Relaxed surfaces of TaNiPd4Au4 (Cmmm)

Miller indices refer to the conventional cell with roughly a = 4.0 Å, b = 20.0 Å, c = 4.0 Å. A slab's termination, or an adsorbate's site, needn't be the most stable one. Unless it was free, the lattice is the bulk crystal's, which may come from another functional.

A (010) slab (8 Au, 2 Ni, 8 Pd and 2 Ta atoms), relaxed in r2SCAN:
20
Lattice="3.963 0 0 0 3.9515 0 0 0 32.8203" pbc="T T F"
Au 0 0 7.455
Au 1.982 1.976 7.57
Pd 1.982 0 9.609
Pd 0 1.976 9.608
Ta 0 0 11.396
Ni 1.982 1.976 11.376
Pd 1.982 0 13.162
Pd 0 1.976 13.184
Au 0 0 15.341
Au 1.982 1.976 15.256
Au 1.982 0 17.479
Au 0 1.976 17.565
Pd 1.982 1.976 19.637
Pd 0 0 19.658
Ta 1.982 0 21.424
Ni 0 1.976 21.444
Pd 0 0 23.211
Pd 1.982 1.976 23.213
Au 0 1.976 25.25
Au 1.982 0 25.365
